Relaxed point defects in Cd2TiO4 (Fd-3m)

Each is one defect in a periodic cell, named by the atoms that it adds and removes. Nearby atoms may have rearranged, and its site needn't be the most stable one. Unless it was free, the lattice is the bulk crystal's, which may come from another functional.

O in place of one Ti atom (Cd24O49Ti11, charge -6), loosely relaxed in r2SCAN:
84
Lattice="8.991 4.4955 -4.4955 4.4955 -8.991 -4.4955 -4.4955 -4.4955 -8.991" pbc="T T T"
O 6.687 -6.776 -15.792
Cd 8.988 -6.733 -15.697
O 6.814 -9.102 -13.693
Cd 2.207 -11.27 -13.639
O 4.422 -6.641 -13.586
Cd 4.481 -9.041 -13.455
O 2.185 -8.902 -13.464
Cd 9.014 -4.553 -13.495
O 4.603 -2.315 -13.456
Cd 6.63 -6.785 -13.442
O 8.771 -6.807 -13.429
O 6.697 -4.433 -13.443
Ti 5.644 -3.376 -12.393
Ti 1.158 -7.889 -12.34
O 2.038 -11.421 -11.616
O 4.785 -8.837 -11.389
O 0.014 -8.883 -11.34
O 2.19 -6.769 -11.326
O -0.021 -4.529 -11.273
Cd 2.255 -4.526 -11.269
O 4.573 -4.444 -11.319
O 6.697 -2.312 -11.34
Cd 4.488 -6.768 -11.188
O 2.297 -2.253 -11.211
O 4.39 -0.163 -11.244
O 6.82 -6.541 -11.127
O 8.878 -4.482 -11.072
Ti -1.105 -5.603 -10.172
Ti 3.384 -1.179 -10.156
Ti 7.88 -5.58 -10.058
O 2.359 -11.148 -9.113
O -2.201 -4.616 -9.142
O 4.447 -2.256 -9.105
O -0.133 -6.618 -9.048
Cd 2.209 -6.603 -8.967
O 8.948 -6.628 -8.983
Cd -4.447 -4.471 -8.977
Cd 4.492 -4.487 -8.989
O 6.787 -4.529 -8.987
O 2.19 -4.397 -8.981
O 0.093 -2.346 -9.013
Cd 6.786 -2.321 -9.019
O 4.587 -6.72 -8.89
O 11.199 -4.397 -8.907
O 9.098 -2.286 -8.927
O 6.683 -0.204 -8.943
O 2.06 -8.633 -8.775
Ti 5.892 1.409 -8.153
Ti 5.609 -7.865 -7.887
Ti 1.112 -3.354 -7.871
Ti 10.136 -3.341 -7.856
O 0.098 -4.486 -6.861
O 2.26 -2.378 -6.894
O 6.693 -6.756 -6.85
Cd 0.028 -6.749 -6.786
O 9.065 -4.415 -6.791
Cd 4.551 -2.151 -6.812
Cd 2.371 0.036 -6.786
O 4.534 0.043 -6.787
Cd 2.264 -8.982 -6.722
O 4.602 -8.873 -6.748
Cd -2.228 -4.466 -6.714
O 4.475 -4.459 -6.707
Cd 6.749 -4.467 -6.715
O 6.832 -2.221 -6.684
O 2.275 -6.57 -6.625
O 8.931 -0.091 -6.645
O 6.678 2.22 -6.553
Ti 3.389 -5.56 -5.636
Ti 7.85 -1.11 -5.633
O 4.355 -6.704 -4.639
Cd 4.544 0.069 -4.589
O 2.372 -4.602 -4.508
Cd -0.038 -4.424 -4.537
Cd 2.442 -2.236 -4.512
O 6.827 -0.06 -4.524
O 0.409 -2.385 -4.38
O 4.642 -2.303 -4.437
O 2.255 0.146 -4.371
Cd 6.79 2.268 -4.434
Cd 2.208 -4.46 -2.265
Cd -0.053 -2.193 -2.347
Cd 4.501 2.249 -2.255
O 2.358 -2.217 -2.144

O in place of one Ti atom (Cd24O49Ti11, charge +3, atomic moments summing to 2.7 μB), loosely relaxed in r2SCAN:
84
Lattice="8.991 4.4955 -4.4955 4.4955 -8.991 -4.4955 -4.4955 -4.4955 -8.991" pbc="T T T"
O 6.666 -6.804 -15.799
Cd 8.964 -6.746 -15.729
Cd 2.241 -11.249 -13.557
Cd 4.535 -8.957 -13.587
O 6.846 -9.03 -13.579
O 4.444 -6.65 -13.585
O 9.091 -6.761 -13.459
Cd 6.742 -6.747 -13.5
O 2.241 -8.989 -13.383
Cd 8.884 -4.456 -13.445
O 6.676 -4.445 -13.449
O 4.566 -2.303 -13.389
Ti 5.614 -3.383 -12.353
Ti 1.182 -7.901 -12.312
O 4.732 -8.819 -11.445
O 2.226 -6.799 -11.265
Cd 4.516 -6.663 -11.265
O 4.539 -4.451 -11.273
O 6.692 -2.363 -11.287
Cd 6.743 -0.099 -11.251
O 0.092 -8.966 -11.244
O 6.836 -6.66 -11.208
O -0.073 -4.559 -11.177
Cd 2.232 -4.473 -11.23
O 8.917 -4.539 -11.176
Cd 11.229 -4.471 -11.171
O 2.314 -2.175 -11.172
O 4.484 -0.026 -11.192
O 2.539 -11.186 -10.901
O 3.32 -10.456 -10.087
Ti -1.16 -5.603 -10.126
Ti 7.879 -5.62 -10.094
Ti 3.413 -1.127 -10.138
O 8.946 -6.706 -9.059
O 4.507 -6.824 -8.971
O -0.107 -6.66 -9.048
Cd 2.21 -6.642 -8.956
O 6.789 -4.581 -9.036
O -2.196 -4.519 -9.035
Cd 4.483 -4.487 -8.967
Cd 6.743 -2.28 -8.976
O 4.441 -2.187 -9.044
Cd 8.992 -0.088 -8.988
O 2.044 -8.855 -8.911
O 2.159 -4.388 -8.904
O 11.191 -4.449 -8.912
O 9.051 -2.36 -8.928
O 0.016 -2.268 -8.906
O 6.694 0.049 -8.946
Ti 5.587 -7.913 -7.931
Ti 10.119 -3.392 -7.857
Ti 5.66 1.149 -7.901
Ti 1.094 -3.323 -7.829
O 6.649 -6.853 -6.867
O 4.539 -8.98 -6.85
O 9.034 -4.473 -6.786
O 0.047 -4.426 -6.784
O 2.171 -2.259 -6.76
Cd 2.383 0.041 -6.793
O 4.584 0.065 -6.814
O 6.723 2.196 -6.832
Cd 0.015 -6.745 -6.735
O 4.429 -4.551 -6.669
Cd 6.722 -4.526 -6.742
Cd 4.52 -2.255 -6.723
O 6.813 -2.204 -6.68
O 8.927 -0.015 -6.729
Cd 8.992 2.243 -6.694
O 2.312 -6.646 -6.649
Ti 7.857 -1.096 -5.651
Ti 3.382 -5.602 -5.586
O -0.362 -2.175 -4.798
O 2.285 -4.516 -4.551
O 6.812 -0.054 -4.557
Cd 4.494 -8.985 -4.512
O 4.466 -6.667 -4.515
Cd 2.314 -2.252 -4.492
O 2.172 0.006 -4.506
Cd 4.519 -0.028 -4.489
Cd 6.747 2.238 -4.492
O 4.618 -2.352 -4.397
Cd 2.25 -4.498 -2.262
Cd 4.479 2.223 -2.266
O 2.274 -2.178 -2.22

O in place of one Ti atom (Cd24O49Ti11, charge +1, atomic moments summing to 0.8 μB), loosely relaxed in r2SCAN:
84
Lattice="8.991 4.4955 -4.4955 4.4955 -8.991 -4.4955 -4.4955 -4.4955 -8.991" pbc="T T T"
O 6.668 -6.802 -15.802
Cd 8.977 -6.738 -15.716
O 6.85 -9.052 -13.593
Cd 4.522 -8.975 -13.579
O 4.445 -6.642 -13.584
Cd 2.254 -11.238 -13.53
Cd 6.744 -6.764 -13.492
O 9.069 -6.801 -13.454
Cd 8.874 -4.474 -13.46
O 2.201 -8.98 -13.415
O 6.635 -4.453 -13.443
O 4.555 -2.293 -13.405
Ti 5.602 -3.372 -12.356
Ti 1.164 -7.895 -12.333
O 4.653 -8.829 -11.391
O 0.068 -8.959 -11.286
O 2.196 -6.784 -11.295
Cd 4.505 -6.652 -11.254
O 4.53 -4.404 -11.274
O 6.695 -2.351 -11.292
O 6.821 -6.66 -11.2
O -0.078 -4.565 -11.179
Cd 2.226 -4.483 -11.235
O 8.919 -4.544 -11.159
Cd 11.231 -4.481 -11.155
O 2.309 -2.18 -11.179
Cd 6.752 -0.083 -11.248
O 4.488 -0.025 -11.194
O 2.561 -11.168 -10.938
O 3.38 -10.424 -10.125
Ti -1.16 -5.602 -10.125
Ti 7.866 -5.625 -10.098
Ti 3.409 -1.126 -10.139
O -0.115 -6.653 -9.055
O 8.938 -6.707 -9.057
Cd 2.24 -6.667 -8.978
O 6.789 -4.572 -9.039
O -2.193 -4.516 -9.03
Cd 4.485 -4.491 -8.964
Cd 6.743 -2.278 -8.986
O 4.441 -2.186 -9.043
Cd 8.992 -0.071 -8.996
O 6.701 0.041 -8.953
O 4.554 -6.799 -8.936
O 11.198 -4.452 -8.906
O 2.17 -4.403 -8.915
O 0.028 -2.315 -8.919
O 9.048 -2.344 -8.938
O 2.056 -8.861 -8.843
Ti 5.604 -7.901 -7.91
Ti 10.113 -3.385 -7.866
Ti 5.658 1.136 -7.896
Ti 1.1 -3.353 -7.841
O 4.553 -8.97 -6.823
Cd 0.023 -6.754 -6.75
O 6.666 -6.837 -6.839
O 0.047 -4.451 -6.787
O 9.036 -4.463 -6.83
O 2.18 -2.308 -6.769
Cd 2.352 0.012 -6.774
O 4.61 0.064 -6.817
O 6.723 2.187 -6.82
O 4.428 -4.55 -6.658
Cd 6.727 -4.517 -6.742
Cd 4.513 -2.246 -6.737
O 6.815 -2.2 -6.684
O 8.925 -0.014 -6.732
Cd 11.235 -0.003 -6.744
Cd 8.985 2.251 -6.715
O 2.324 -6.645 -6.624
Ti 3.383 -5.597 -5.575
Ti 7.864 -1.102 -5.646
O -0.299 -2.163 -4.806
O 6.813 -0.056 -4.558
Cd 4.499 -8.98 -4.506
O 4.47 -6.671 -4.505
O 2.28 -4.512 -4.542
Cd 2.306 -2.247 -4.496
O 2.191 0.01 -4.458
Cd 4.513 -0.017 -4.5
Cd 6.741 2.236 -4.495
O 4.603 -2.333 -4.42
Cd 4.487 2.229 -2.258
O 2.267 -2.184 -2.217

O in place of one Ti atom (Cd24O49Ti11, charge -1, atomic moments summing to 0.9 μB), loosely relaxed in r2SCAN:
84
Lattice="8.991 4.4955 -4.4955 4.4955 -8.991 -4.4955 -4.4955 -4.4955 -8.991" pbc="T T T"
O 6.639 -6.784 -15.788
Cd 8.894 -6.747 -15.744
O 6.896 -9.051 -13.655
O 4.399 -6.622 -13.607
Cd 2.281 -11.215 -13.511
Cd 4.506 -8.979 -13.495
Cd 6.673 -6.769 -13.459
Cd 8.898 -4.486 -13.485
O 2.139 -8.96 -13.43
O 8.985 -6.791 -13.437
O 6.641 -4.441 -13.445
O 4.548 -2.302 -13.441
Ti 5.608 -3.369 -12.371
Ti 1.117 -7.904 -12.324
O 4.662 -8.832 -11.397
O -0.007 -8.945 -11.285
O 2.138 -6.798 -11.265
O 4.555 -4.44 -11.303
O 6.691 -2.304 -11.335
Cd 4.505 -6.734 -11.25
O 6.897 -6.574 -11.177
O -0.043 -4.539 -11.164
Cd 2.255 -4.49 -11.247
O 8.996 -4.505 -11.207
O 2.319 -2.186 -11.216
O 4.499 -0.034 -11.23
O 2.242 -10.936 -10.953
Ti 3.422 -1.13 -10.173
Ti -1.062 -5.586 -10.051
Ti 7.918 -5.56 -10.109
O 2.584 -10.594 -9.644
O 2.251 -9.291 -9.321
O 6.816 -4.517 -9.053
O 4.457 -2.197 -9.08
O 0.017 -6.702 -9.019
Cd 2.279 -6.711 -9.01
O 8.952 -6.653 -9.041
O -2.158 -4.503 -8.997
Cd 4.507 -4.487 -8.998
Cd 6.738 -2.226 -9.012
O 6.642 0.071 -8.953
O 4.531 -6.784 -8.911
O 2.186 -4.411 -8.936
O 11.188 -4.399 -8.933
O 0.037 -2.326 -8.948
O 9.043 -2.294 -8.936
Ti 5.622 -7.872 -7.891
Ti 10.104 -3.363 -7.869
Ti 1.126 -3.346 -7.86
Ti 5.591 1.151 -7.893
Cd 2.276 -9.011 -6.789
O 4.541 -8.908 -6.807
O 6.681 -6.797 -6.824
O 0.048 -4.434 -6.826
O 9.05 -4.431 -6.798
O 2.249 -2.339 -6.834
Cd 4.502 -2.244 -6.756
O 4.55 0.075 -6.816
O 6.641 2.214 -6.815
Cd 0.026 -6.717 -6.73
O 2.337 -6.737 -6.735
Cd 9.001 -6.735 -6.75
O 4.452 -4.569 -6.699
Cd 6.75 -4.486 -6.748
Cd -2.219 -4.449 -6.721
O 6.77 -2.198 -6.718
O 8.908 -0.084 -6.658
Cd 2.261 0.005 -6.746
Ti 3.434 -5.682 -5.652
Ti 7.814 -1.108 -5.634
O 2.403 -4.671 -4.581
O 4.513 -6.715 -4.539
Cd 0.023 -4.507 -4.495
Cd 2.331 -2.256 -4.486
Cd 4.501 0.014 -4.497
O 6.769 -0.024 -4.545
Cd 6.739 2.27 -4.516
O 4.583 -2.322 -4.419
O 2.248 0.093 -4.402
O 0.237 -2.402 -4.342
Cd 2.188 -4.463 -2.28
Cd 0.022 -2.248 -2.237
O 2.402 -2.161 -2.072
Cd 0.028 -0.013 -0.027

O in place of one Ti atom (Cd24O49Ti11, charge -3, atomic moments summing to 0.9 μB), loosely relaxed in r2SCAN:
84
Lattice="8.991 4.4955 -4.4955 4.4955 -8.991 -4.4955 -4.4955 -4.4955 -8.991" pbc="T T T"
O 6.683 -6.77 -15.777
Cd 8.941 -6.755 -15.762
O 6.848 -9.054 -13.651
O 4.404 -6.648 -13.606
Cd 2.247 -11.248 -13.539
O 2.141 -8.899 -13.473
Cd 6.66 -6.779 -13.47
Cd 8.866 -4.491 -13.476
O 6.619 -4.433 -13.451
Cd 4.466 -9.038 -13.425
O 8.921 -6.763 -13.417
O 4.563 -2.296 -13.434
Ti 1.109 -7.876 -12.368
Ti 5.611 -3.362 -12.368
O 2.031 -11.411 -11.467
O 0.024 -8.9 -11.306
O 4.731 -8.813 -11.35
O 2.165 -6.811 -11.295
O 4.556 -4.436 -11.305
O 6.702 -2.311 -11.321
Cd 4.523 -6.725 -11.245
O 6.879 -6.543 -11.174
O -0.022 -4.546 -11.239
Cd 2.243 -4.528 -11.234
O 2.291 -2.247 -11.191
O 4.4 -0.165 -11.234
O 8.945 -4.482 -11.143
Cd 11.252 -4.473 -11.111
Ti -1.027 -5.647 -10.14
Ti 7.897 -5.549 -10.081
Ti 3.376 -1.171 -10.144
O 2.511 -10.421 -9.266
O -2.141 -4.646 -9.133
O 4.473 -2.211 -9.068
Cd 2.305 -6.805 -9.042
O 0.03 -6.722 -9.043
O 8.953 -6.633 -9.021
Cd -4.417 -4.472 -8.98
Cd 4.496 -4.486 -8.993
O 6.801 -4.498 -9.029
O 0.099 -2.358 -8.99
Cd 6.754 -2.201 -9.007
O 2.137 -9.15 -8.877
O 4.566 -6.775 -8.897
O 2.198 -4.459 -8.941
O 9.066 -2.291 -8.919
O 6.663 0.077 -8.926
O 11.193 -4.411 -8.849
Ti 5.693 1.293 -7.956
Ti 5.631 -7.878 -7.875
Ti 1.145 -3.367 -7.876
Ti 10.109 -3.345 -7.825
O 2.268 -2.328 -6.874
O 4.615 0.163 -6.873
O 4.568 -8.899 -6.778
O 6.687 -6.786 -6.815
Cd 0.027 -6.715 -6.753
O 2.304 -6.708 -6.773
Cd -2.219 -4.497 -6.765
O 0.108 -4.471 -6.839
O 9.054 -4.416 -6.765
Cd 4.522 -2.181 -6.776
Cd 2.338 0.044 -6.779
Cd 8.987 -6.745 -6.747
O 4.466 -4.512 -6.723
Cd 6.749 -4.475 -6.742
O 6.786 -2.184 -6.725
O 6.664 2.232 -6.689
O 8.93 -0.104 -6.643
Ti 3.385 -5.624 -5.711
Ti 7.831 -1.112 -5.632
O 4.376 -6.713 -4.675
O 2.377 -4.628 -4.596
Cd 4.529 0.048 -4.561
Cd 0.009 -4.477 -4.519
O 4.574 -2.281 -4.459
Cd 2.299 -2.225 -4.535
O 6.796 -0.038 -4.531
Cd 6.764 2.26 -4.452
O 2.271 0.123 -4.404
O 0.226 -2.398 -4.306
Cd 2.217 -4.472 -2.319
Cd 0.036 -2.236 -2.223
O 2.425 -2.223 -2.147

O in place of one Ti atom (Cd24O49Ti11, charge -5, atomic moments summing to 0.9 μB), loosely relaxed in r2SCAN:
84
Lattice="8.991 4.4955 -4.4955 4.4955 -8.991 -4.4955 -4.4955 -4.4955 -8.991" pbc="T T T"
O 6.648 -6.775 -15.803
Cd 8.912 -6.756 -15.7
O 6.827 -9.099 -13.721
O 4.398 -6.632 -13.578
Cd 0.036 -13.461 -13.492
Cd 2.264 -11.225 -13.471
Cd 4.509 -9.014 -13.481
Cd 8.991 -4.542 -13.489
O 6.693 -4.442 -13.463
O 4.586 -2.32 -13.457
O 2.187 -8.93 -13.423
Cd 6.608 -6.774 -13.445
O 8.766 -6.831 -13.422
Ti 5.63 -3.405 -12.401
Ti 1.144 -7.879 -12.334
O 2.035 -11.471 -11.37
O 4.809 -8.852 -11.408
O 0.021 -8.898 -11.329
O 2.179 -6.763 -11.321
O -0.019 -4.527 -11.266
Cd 2.256 -4.515 -11.282
O 4.566 -4.463 -11.325
O 6.699 -2.369 -11.338
O 2.287 -2.244 -11.254
O 4.397 -0.161 -11.263
Cd 4.481 -6.794 -11.167
Cd 6.754 -0.098 -11.248
O 6.815 -6.531 -11.14
O 8.889 -4.486 -11.074
Ti 3.377 -1.192 -10.184
Ti -1.103 -5.56 -10.149
Ti 7.877 -5.577 -10.064
O 2.309 -11.118 -9.326
O -2.199 -4.538 -9.102
O 4.448 -2.255 -9.122
O -0.134 -6.584 -9.034
Cd 2.218 -6.605 -8.963
O 8.961 -6.638 -9.005
Cd 4.493 -4.49 -8.987
O 6.79 -4.539 -8.976
O 2.189 -4.391 -8.978
O 0.069 -2.341 -8.987
Cd 6.778 -2.323 -9.007
O 6.667 -0.177 -8.951
O 4.595 -6.722 -8.868
O 11.196 -4.405 -8.923
O 9.083 -2.285 -8.941
O 2.041 -8.639 -8.768
Ti 5.87 1.389 -8.205
Ti 5.631 -7.85 -7.858
Ti 1.119 -3.353 -7.862
Ti 10.118 -3.351 -7.871
O 0.099 -4.484 -6.853
O 2.26 -2.365 -6.883
Cd 0.062 -6.757 -6.783
O 6.693 -6.769 -6.775
Cd 8.986 -6.747 -6.752
O 9.055 -4.417 -6.802
Cd 4.545 -2.14 -6.822
Cd 2.401 0.062 -6.812
O 4.571 0.073 -6.832
Cd 2.282 -8.948 -6.719
O 4.605 -8.879 -6.748
O 4.474 -4.452 -6.698
Cd 6.738 -4.487 -6.695
O 6.824 -2.232 -6.69
O 6.687 2.217 -6.715
O 2.322 -6.565 -6.596
O 8.934 -0.101 -6.648
Ti 3.438 -5.561 -5.606
Ti 7.839 -1.108 -5.641
O 4.45 -6.688 -4.578
O 6.813 -0.03 -4.552
Cd 4.536 0.058 -4.602
O 2.404 -4.595 -4.508
Cd -0.017 -4.454 -4.537
Cd 2.403 -2.21 -4.522
Cd 6.763 2.264 -4.52
O 4.625 -2.303 -4.442
O 2.262 0.157 -4.37
O 0.363 -2.41 -4.338
Cd 2.212 -4.438 -2.277
Cd 0.008 -2.201 -2.293
O 2.382 -2.186 -2.126

Cd in place of one O atom (Cd25O47Ti12, charge +2), loosely relaxed in r2SCAN:
84
Lattice="8.991 4.4955 -4.4955 4.4955 -8.991 -4.4955 -4.4955 -4.4955 -8.991" pbc="T T T"
Cd 8.898 -6.831 -15.903
O 6.674 -6.812 -15.828
O 6.802 -9.04 -13.578
O 4.443 -6.693 -13.604
Cd 4.504 -8.983 -13.475
Cd 6.775 -6.754 -13.531
O 9.156 -6.779 -13.487
O 6.65 -4.461 -13.451
Cd 8.967 -4.493 -13.501
O 2.219 -8.943 -13.363
O 4.527 -2.33 -13.45
Cd 2.229 -11.255 -13.254
Ti 5.595 -3.392 -12.392
Ti 1.147 -7.878 -12.336
Cd 6.651 -0.12 -11.417
O 0.096 -8.979 -11.289
O 2.213 -6.794 -11.276
Cd 4.514 -6.65 -11.335
Cd 2.212 -4.503 -11.267
O 4.53 -4.42 -11.291
O 6.665 -2.338 -11.319
Cd 8.954 -2.255 -11.257
O 6.802 -6.7 -11.214
O -0.107 -4.567 -11.241
O 8.885 -4.574 -11.205
Cd 11.15 -4.502 -11.222
Cd 0.026 -2.242 -11.185
O 2.277 -2.232 -11.185
O 4.362 -0.139 -11.247
O 4.536 -8.941 -11.092
Cd 2.49 -11.039 -10.393
Ti -1.147 -5.669 -10.192
Ti 7.836 -5.638 -10.118
Ti 3.346 -1.159 -10.133
Ti 4.285 -9.176 -9.318
O -2.269 -4.61 -9.224
O 2.454 -9.04 -9.078
O -0.105 -6.707 -9.072
Cd 13.431 -4.542 -9.071
O 4.45 -2.175 -9.056
Cd 2.169 -6.673 -9.016
O 8.861 -6.735 -9.043
O 6.745 -4.617 -9.039
Cd 4.471 -4.493 -9.015
O 11.145 -4.469 -8.955
Cd 6.729 -2.254 -9.017
O 9.012 -2.34 -8.962
O 6.72 0.177 -9.005
O 4.563 -7.045 -8.89
O 2.173 -4.402 -8.938
O 0.046 -2.275 -8.855
Ti 10.087 -3.388 -7.889
Ti 5.626 1.117 -7.853
Ti 1.118 -3.353 -7.838
Ti 5.755 -7.744 -7.647
O 4.525 -8.962 -6.997
O 2.251 -6.71 -6.763
O 0.007 -4.407 -6.801
O 9.053 -4.433 -6.809
O 2.202 -2.288 -6.782
Cd 4.504 -2.287 -6.759
Cd 2.335 0.006 -6.812
O 4.577 0.036 -6.794
Cd 11.244 -0.036 -6.768
O 6.689 2.2 -6.818
O 4.432 -4.603 -6.749
Cd 6.757 -4.449 -6.7
O 6.79 -2.18 -6.726
O 8.926 -0.086 -6.748
Cd 8.982 2.17 -6.729
O 6.775 -6.702 -6.572
Ti 3.327 -5.643 -5.702
Ti 7.863 -1.13 -5.657
O 4.383 -6.761 -4.726
O 2.294 -4.598 -4.588
O -0.044 -2.022 -4.584
O 6.812 -0.07 -4.583
Cd 0.011 -4.526 -4.527
Cd 2.308 -2.324 -4.519
Cd 4.493 -0.029 -4.515
Cd 6.695 2.226 -4.496
O 4.587 -2.328 -4.442
O 1.973 0.065 -4.388
O 2.284 -2.246 -2.262

Cd in place of one O atom (Cd25O47Ti12, charge +4), loosely relaxed in r2SCAN:
84
Lattice="8.991 4.4955 -4.4955 4.4955 -8.991 -4.4955 -4.4955 -4.4955 -8.991" pbc="T T T"
Cd 8.757 -6.818 -15.886
O 6.572 -6.797 -15.82
O 6.828 -9.034 -13.611
O 4.396 -6.697 -13.606
Cd 2.235 -11.257 -13.487
Cd 4.503 -8.978 -13.513
Cd 6.715 -6.754 -13.53
O 9.183 -6.821 -13.517
O 6.626 -4.489 -13.454
Cd 8.909 -4.466 -13.459
O 4.527 -2.329 -13.431
O 2.208 -9.014 -13.342
Ti 5.565 -3.432 -12.383
Ti 1.157 -7.935 -12.291
Cd 6.681 -0.236 -11.381
O 2.192 -6.82 -11.257
Cd 4.497 -6.65 -11.345
O 4.491 -4.437 -11.272
O 6.667 -2.427 -11.308
O 0.144 -9.107 -11.219
O 4.503 -8.967 -11.172
O 6.805 -6.738 -11.238
O 8.909 -4.605 -11.208
O -0.122 -4.549 -11.203
Cd 2.196 -4.502 -11.246
Cd 11.173 -4.499 -11.21
Cd 8.974 -2.28 -11.235
Cd 0.074 -2.226 -11.221
O 2.329 -2.198 -11.182
O 4.478 -0.026 -11.234
Ti 7.831 -5.666 -10.131
Ti -1.153 -5.627 -10.139
Ti 3.392 -1.126 -10.148
Cd 2.358 -11.1 -9.797
Ti 4.319 -9.156 -9.416
O 2.47 -9.009 -9.052
O 8.872 -6.766 -9.073
O 6.722 -4.654 -9.061
O -2.249 -4.525 -9.112
O -0.115 -6.677 -9.043
Cd 2.166 -6.657 -8.988
Cd 4.44 -4.475 -9.013
O 8.982 -2.35 -8.973
Cd 6.721 -2.314 -9.014
O 4.45 -2.143 -9.048
Cd 9.024 -0.068 -8.989
O 6.687 0.203 -9.046
O 4.526 -7.096 -8.933
O 11.151 -4.473 -8.943
O 2.129 -4.388 -8.904
O -0.011 -2.272 -8.842
Ti 10.054 -3.405 -7.903
Ti 1.067 -3.346 -7.813
Ti 5.549 1.026 -7.782
Ti 5.725 -7.762 -7.68
O 4.545 -8.941 -6.904
O 6.655 2.154 -6.887
O -0.092 -4.37 -6.752
O 9.028 -4.448 -6.818
O 2.173 -2.312 -6.762
Cd 2.312 -0.03 -6.845
O 2.274 -6.697 -6.713
O 6.81 -6.692 -6.719
O 4.437 -4.641 -6.746
Cd 6.756 -4.434 -6.727
Cd 4.476 -2.346 -6.721
O 6.758 -2.161 -6.734
O 8.893 -0.054 -6.742
O 4.535 -0.04 -6.725
Cd 11.217 -0.009 -6.741
Cd 8.993 2.197 -6.713
Ti 3.361 -5.656 -5.66
Ti 7.835 -1.117 -5.652
O 4.465 -6.75 -4.63
O 2.323 -4.61 -4.559
O -0.031 -2.013 -4.569
O 6.789 -0.064 -4.567
Cd 8.931 4.437 -4.56
Cd 2.318 -2.335 -4.487
Cd 4.481 -0.073 -4.462
Cd 6.694 2.215 -4.515
O 4.592 -2.391 -4.385
O 1.901 0.021 -4.43
O 2.306 -2.217 -2.212

Cd in place of one O atom (Cd25O47Ti12, charge -2), loosely relaxed in r2SCAN:
84
Lattice="8.991 4.4955 -4.4955 4.4955 -8.991 -4.4955 -4.4955 -4.4955 -8.991" pbc="T T T"
O 6.858 -6.89 -15.738
O 4.404 -6.713 -13.582
O 6.634 -4.585 -13.586
O 6.782 -9.101 -13.525
Cd 6.754 -6.819 -13.497
O 4.445 -2.355 -13.505
O 2.175 -8.981 -13.394
Cd 4.452 -9.007 -13.392
O 9.021 -6.699 -13.446
Cd 2.145 -11.344 -13.332
Ti 5.434 -3.618 -12.568
Ti 1.126 -7.913 -12.337
O 6.488 -2.686 -11.557
Cd 0.118 -11.363 -11.319
O 0.068 -8.988 -11.311
O 2.154 -6.833 -11.269
Cd 4.478 -6.727 -11.255
Cd 2.161 -4.555 -11.261
O 4.402 -4.545 -11.321
Cd 6.566 -0.452 -11.322
Cd 6.82 -8.915 -11.231
O 6.802 -6.618 -11.181
O -0.102 -4.577 -11.219
O 8.868 -4.502 -11.154
Cd -0.047 -2.269 -11.196
O 4.295 -0.225 -11.218
O 4.562 -8.923 -11.087
Cd 11.132 -4.37 -11.117
O 2.235 -2.28 -11.15
Cd 8.825 -2.138 -11.14
Ti -1.136 -5.703 -10.162
Ti 7.838 -5.566 -10.09
Ti 3.318 -1.221 -10.092
Ti 3.986 -9.444 -9.382
O -2.279 -4.694 -9.189
O 4.504 -2.191 -9.07
Cd 6.876 -2.175 -9.088
Cd 8.913 -0.126 -9.059
Cd -0.034 -8.942 -8.996
O -0.104 -6.672 -8.989
O 8.859 -6.682 -9.026
Cd 2.175 -6.615 -8.955
Cd 4.512 -4.461 -9.032
O 6.785 -4.529 -9
O 2.197 -4.365 -8.955
O 2.287 -8.849 -8.887
O 4.553 -6.802 -8.897
O 11.226 -4.555 -8.891
O -0.01 -2.254 -8.921
O 6.663 0.467 -8.871
O 9.287 -2.449 -8.73
Ti 1.19 -3.219 -7.901
Ti 5.649 -7.779 -7.794
Ti 5.557 1.314 -7.775
Ti 10.242 -3.512 -7.72
O 4.475 -8.973 -7.041
O 0.097 -4.116 -6.832
O 2.279 -2.196 -6.806
Cd 4.542 -2.221 -6.785
O 6.795 -2.216 -6.767
Cd 11.238 -0.132 -6.838
O 4.57 0.091 -6.766
O 2.139 -6.594 -6.709
O 4.414 -4.535 -6.724
Cd 6.742 -4.49 -6.705
O 9.052 -4.501 -6.693
O 8.907 -0.137 -6.72
Cd 8.975 2.147 -6.716
O 6.657 2.336 -6.715
O 6.679 -6.776 -6.65
Cd -1.699 -2.351 -6.115
Ti 3.288 -5.586 -5.698
Ti 7.837 -1.174 -5.67
O 4.281 -6.759 -4.757
O 2.253 -4.56 -4.578
O 6.779 -0.112 -4.599
Cd 2.339 -2.302 -4.496
Cd 4.457 -0.013 -4.499
Cd 6.674 2.191 -4.463
O 4.601 -2.333 -4.447
O 0.132 -2.192 -4.403
O 2.107 0.097 -4.41
O 2.341 -2.309 -2.198
Cd -0.023 -0.046 -0.075
